Relaxed structures from a DFT study of these cases:
- Pt (Fm-3m)
- pseudomorphic Pt on Ag(110)

They can include metastable forms and reference structures, such as a clean host or a free molecule. Learned potentials proposed many of the starting structures, and made any amorphous part.

Whole layers (Ag11Pt), relaxed in r2SCAN+rVV10 with the first 3 atoms held:
12
Lattice="2.8829 0 0 0 4.077 0 0 0 36.4" pbc="T T F"
Ag 0 0 2
Ag 1.441 2.038 3.441
Ag 0 0 4.883
Ag 1.441 2.038 6.326
Ag 0 0 7.763
Ag 1.441 2.038 9.211
Ag 0 0 10.643
Ag 1.441 2.038 12.094
Ag 0 0 13.529
Ag 1.441 2.038 14.929
Ag 0 0 16.503
Pt 1.441 2.038 17.618

Whole layers (Ag11Pt), relaxed in PBEsol with the first 3 atoms held:
12
Lattice="2.8668 0 0 0 4.0542 0 0 0 36.1965" pbc="T T F"
Ag 0 0 1.989
Ag 1.433 2.027 3.422
Ag 0 0 4.856
Ag 1.433 2.027 6.288
Ag 0 0 7.717
Ag 1.433 2.027 9.155
Ag 0 0 10.58
Ag 1.433 2.027 12.02
Ag 0 0 13.45
Ag 1.433 2.027 14.842
Ag 0 0 16.406
Pt 1.433 2.027 17.521

Whole layers (Ag11Pt), relaxed in rev-vdW-DF2 with the first 3 atoms held:
12
Lattice="2.9051 0 0 0 4.1085 0 0 0 36.6814" pbc="T T F"
Ag 0 0 2.015
Ag 1.453 2.054 3.468
Ag 0 0 4.921
Ag 1.453 2.054 6.374
Ag 0 0 7.822
Ag 1.453 2.054 9.281
Ag 0 0 10.725
Ag 1.453 2.054 12.187
Ag 0 0 13.634
Ag 1.453 2.054 15.045
Ag 0 0 16.632
Pt 1.453 2.054 17.752

Whole layers (Ag11Pt), relaxed in RPBE with the first 3 atoms held:
12
Lattice="2.9775 0 0 0 4.2109 0 0 0 37.5954" pbc="T T F"
Ag 0 0 2.066
Ag 1.489 2.105 3.554
Ag 0 0 5.043
Ag 1.489 2.105 6.533
Ag 0 0 8.012
Ag 1.488 2.105 9.51
Ag 2.977 0 10.985
Ag 1.488 2.105 12.488
Ag 2.977 0 13.965
Ag 1.489 2.105 15.409
Ag 0.001 0 17.092
Pt 1.49 2.105 18.138

Whole layers (Ag11Pt2), relaxed in PBEsol with the first 3 atoms held:
13
Lattice="2.8668 0 0 0 4.0542 0 0 0 36.1965" pbc="T T F"
Ag 0 0 1.989
Ag 1.433 2.027 3.422
Ag 0 0 4.856
Ag 1.433 2.027 6.285
Ag 0 0 7.723
Ag 1.434 2.027 9.149
Ag 0.001 0 10.593
Ag 1.434 2.027 12.015
Ag 0.001 0 13.453
Ag 1.434 2.027 14.898
Ag 0.002 0 16.247
Pt 0.004 2.027 18.143
Pt 1.437 0 18.747

Whole layers (Ag11Pt2), relaxed in rev-vdW-DF2 with the first 3 atoms held:
13
Lattice="2.9051 0 0 0 4.1085 0 0 0 36.6814" pbc="T T F"
Ag 0 0 2.015
Ag 1.453 2.054 3.468
Ag 0 0 4.921
Ag 1.453 2.054 6.37
Ag 0.002 0 7.828
Ag 1.455 2.054 9.274
Ag 0.003 0 10.739
Ag 1.456 2.054 12.179
Ag 0.004 0 13.639
Ag 1.457 2.054 15.103
Ag 0.005 0 16.47
Pt 0.011 2.054 18.389
Pt 1.464 0 18.989

Whole layers (Ag11Pt2), relaxed in RPBE with the first 3 atoms held:
13
Lattice="2.9775 0 0 0 4.2109 0 0 0 37.5954" pbc="T T F"
Ag 0 0 2.066
Ag 1.489 2.105 3.554
Ag 0 0 5.043
Ag 1.488 2.105 6.529
Ag 2.975 0 8.025
Ag 1.484 2.105 9.508
Ag 2.972 0 11.013
Ag 1.481 2.105 12.486
Ag 2.968 0 13.99
Ag 1.477 2.105 15.48
Ag 2.964 0 16.888
Pt 2.962 2.105 18.856
Pt 1.473 0 19.395

Whole layers (Ag11Pt2, net moment 0.5 μB), relaxed in r2SCAN+rVV10 with the first 3 atoms held:
13
Lattice="2.8829 0 0 0 4.077 0 0 0 36.4" pbc="T T F"
Ag 0 0 2
Ag 1.441 2.038 3.441
Ag 0 0 4.883
Ag 1.441 2.038 6.325
Ag 0 0 7.77
Ag 1.441 2.038 9.209
Ag 0 0 10.657
Ag 1.441 2.038 12.092
Ag 0 0 13.548
Ag 1.441 2.038 14.946
Ag 0 0 16.456
Pt 1.441 2.038 17.725
Pt 1.441 0 19.186

Whole layers (Ag11Pt2), relaxed in r2SCAN+rVV10 with the first 3 atoms held:
13
Lattice="2.8829 0 0 0 4.077 0 0 0 36.4" pbc="T T F"
Ag 0 0 2
Ag 1.441 2.038 3.441
Ag 0 0 4.883
Ag 1.441 2.038 6.321
Ag 0 0 7.768
Ag 1.441 2.038 9.203
Ag 0 0 10.656
Ag 1.441 2.038 12.085
Ag 0 0 13.532
Ag 1.441 2.038 14.986
Ag 0 0 16.338
Pt 0 2.038 18.251
Pt 1.441 0 18.838

Whole layers (Ag11Pt2), relaxed in r2SCAN+rVV10 with the first 3 atoms held:
13
Lattice="2.8829 0 0 0 4.077 0 0 0 36.4" pbc="T T F"
Ag 0 0 2
Ag 1.441 2.038 3.441
Ag 0 0 4.883
Ag 1.441 2.038 6.323
Ag 0 0 7.767
Ag 1.441 2.038 9.205
Ag 0 0 10.649
Ag 1.441 2.038 12.091
Ag 0 0 13.51
Ag 1.441 2.038 15.012
Ag 0 0 16.293
Pt 0 2.038 17.973
Pt 0 0 19.324

Whole layers (Ag11Pt3), relaxed in PBEsol with the first 3 atoms held:
14
Lattice="2.8668 0 0 0 4.0542 0 0 0 36.1965" pbc="T T F"
Ag 0 0 1.989
Ag 1.433 2.027 3.422
Ag 0 0 4.856
Ag 1.433 2.027 6.287
Ag 0 0 7.718
Ag 1.433 2.027 9.152
Ag 0 0 10.582
Ag 1.433 2.027 12.016
Ag 2.866 0 13.449
Ag 1.433 2.027 14.855
Ag 0.001 0 16.348
Pt 1.433 2.027 17.601
Pt 1.411 0 19.341
Pt 2.846 2.027 20.038

Whole layers (Ag11Pt3), relaxed in rev-vdW-DF2 with the first 3 atoms held:
14
Lattice="2.9051 0 0 0 4.1085 0 0 0 36.6814" pbc="T T F"
Ag 0 0 2.015
Ag 1.453 2.054 3.468
Ag 0 0 4.921
Ag 1.452 2.054 6.372
Ag 2.905 0 7.821
Ag 1.452 2.054 9.275
Ag 2.904 0 10.724
Ag 1.452 2.054 12.177
Ag 2.904 0 13.629
Ag 1.451 2.054 15.052
Ag 0 0 16.568
Pt 1.453 2.054 17.822
Pt 1.433 0 19.58
Pt 2.887 2.054 20.274

Whole layers (Ag11Pt3), relaxed in RPBE with the first 3 atoms held:
14
Lattice="2.9775 0 0 0 4.2109 0 0 0 37.5954" pbc="T T F"
Ag 0 0 2.066
Ag 1.489 2.105 3.554
Ag 0 0 5.043
Ag 1.489 2.105 6.531
Ag 0 0 8.014
Ag 1.489 2.105 9.507
Ag 0.001 0 10.989
Ag 1.49 2.105 12.483
Ag 0.001 0 13.968
Ag 1.49 2.105 15.426
Ag 0.001 0 17
Pt 1.489 2.105 18.228
Pt 1.488 0 20.005
Pt 2.976 2.105 20.639

Whole layers (Ag11Pt3), relaxed in r2SCAN+rVV10 with the first 3 atoms held:
14
Lattice="2.8829 0 0 0 4.077 0 0 0 36.4" pbc="T T F"
Ag 0 0 2
Ag 1.441 2.038 3.441
Ag 0 0 4.883
Ag 1.441 2.038 6.325
Ag 0 0 7.762
Ag 1.441 2.038 9.208
Ag 0 0 10.643
Ag 1.441 2.038 12.087
Ag 0 0 13.527
Ag 1.441 2.038 14.934
Ag 0 0 16.424
Pt 1.441 2.038 17.678
Pt 1.441 0 19.225
Pt 1.441 2.038 20.703

Whole layers (Ag11Pt3), relaxed in r2SCAN+rVV10 with the first 3 atoms held:
14
Lattice="2.8829 0 0 0 4.077 0 0 0 36.4" pbc="T T F"
Ag 0 0 2
Ag 1.441 2.038 3.441
Ag 0 0 4.883
Ag 1.44 2.038 6.325
Ag 2.88 0 7.763
Ag 1.437 2.038 9.206
Ag 2.877 0 10.644
Ag 1.434 2.038 12.087
Ag 2.874 0 13.528
Ag 1.431 2.038 14.94
Ag 2.873 0 16.441
Pt 1.431 2.038 17.693
Pt 1.403 0 19.447
Pt 2.846 2.038 20.131

Whole layers (Ag11Pt3), relaxed in r2SCAN+rVV10 with the first 3 atoms held:
14
Lattice="2.8829 0 0 0 4.077 0 0 0 36.4" pbc="T T F"
Ag 0 0 2
Ag 1.441 2.038 3.441
Ag 0 0 4.883
Ag 1.441 2.038 6.324
Ag 0 0 7.77
Ag 1.441 2.038 9.211
Ag 0 0 10.655
Ag 1.441 2.038 12.104
Ag 0 0 13.524
Ag 1.441 2.038 15.026
Ag 0 0 16.317
Pt 0 2.038 18.09
Pt 1.441 0 18.992
Pt 1.441 2.038 20.574

Whole layers (Ag11Pt3), relaxed in r2SCAN+rVV10 with the first 3 atoms held:
14
Lattice="2.8829 0 0 0 4.077 0 0 0 36.4" pbc="T T F"
Ag 0 0 2
Ag 1.441 2.038 3.441
Ag 0 0 4.883
Ag 1.441 2.038 6.324
Ag 0 0 7.765
Ag 1.441 2.038 9.207
Ag 0 0 10.644
Ag 1.441 2.038 12.099
Ag 0 0 13.496
Ag 1.441 2.038 15.048
Ag 0 0 16.269
Pt 0 2.038 17.893
Pt 0 0 19.623
Pt 1.441 2.038 20.306

Whole layers (Ag11Pt3), relaxed in r2SCAN+rVV10 with the first 3 atoms held:
14
Lattice="2.8829 0 0 0 4.077 0 0 0 36.4" pbc="T T F"
Ag 0 0 2
Ag 1.441 2.038 3.441
Ag 0 0 4.883
Ag 1.441 2.038 6.323
Ag 0 0 7.764
Ag 1.441 2.038 9.209
Ag 0 0 10.644
Ag 1.441 2.038 12.101
Ag 0 0 13.499
Ag 1.441 2.038 15.037
Ag 0 0 16.273
Pt 0 2.038 17.926
Pt 0 0 19.445
Pt 0 2.038 20.916

Whole layers (Ag11Pt), relaxed in r2SCAN+rVV10 with the first 3 atoms held:
12
Lattice="2.8829 0 0 0 4.077 0 0 0 36.4" pbc="T T F"
Ag 0 0 2
Ag 1.441 2.038 3.441
Ag 0 0 4.883
Ag 1.441 2.038 6.325
Ag 0 0 7.773
Ag 1.441 2.038 9.214
Ag 0 0 10.663
Ag 1.441 2.038 12.099
Ag 0 0 13.546
Ag 1.441 2.038 14.957
Pt 0 0 16.395
Ag 1.441 2.038 17.694

Whole layers (Ag11Pt), relaxed in PBEsol with the first 3 atoms held:
12
Lattice="2.8668 0 0 0 4.0542 0 0 0 36.1965" pbc="T T F"
Ag 0 0 1.989
Ag 1.433 2.027 3.422
Ag 0 0 4.856
Ag 1.433 2.027 6.287
Ag 0 0 7.725
Ag 1.433 2.027 9.156
Ag 0 0 10.595
Ag 1.434 2.027 12.024
Ag 0 0 13.462
Ag 1.434 2.027 14.867
Pt 0 0 16.3
Ag 1.434 2.027 17.585

Whole layers (Ag11Pt), relaxed in rev-vdW-DF2 with the first 3 atoms held:
12
Lattice="2.9051 0 0 0 4.1085 0 0 0 36.6814" pbc="T T F"
Ag 0 0 2.015
Ag 1.453 2.054 3.468
Ag 0 0 4.921
Ag 1.453 2.054 6.373
Ag 0 0 7.832
Ag 1.453 2.054 9.283
Ag 0 0 10.743
Ag 1.453 2.054 12.19
Ag 0 0 13.649
Ag 1.453 2.054 15.071
Pt 0 0 16.514
Ag 1.453 2.054 17.828

Whole layers (Ag11Pt), relaxed in RPBE with the first 3 atoms held:
12
Lattice="2.9775 0 0 0 4.2109 0 0 0 37.5954" pbc="T T F"
Ag 0 0 2.066
Ag 1.489 2.105 3.554
Ag 0 0 5.043
Ag 1.489 2.105 6.532
Ag 0 0 8.027
Ag 1.489 2.105 9.515
Ag 0 0 11.013
Ag 1.489 2.105 12.495
Ag 0 0 13.994
Ag 1.489 2.105 15.443
Pt 0 0 16.902
Ag 1.489 2.105 18.225
